Relaxed crystal structures

Mo2O3 (R-3c), relaxed in HSE06:
{"group": "R-3c", "cell": {"a": 4.615, "c": 16.665}, "sites": [["Mo", "12c", 0, 0, 0.3365], ["O", "18e", 0.3343, 0, 0.25]]}
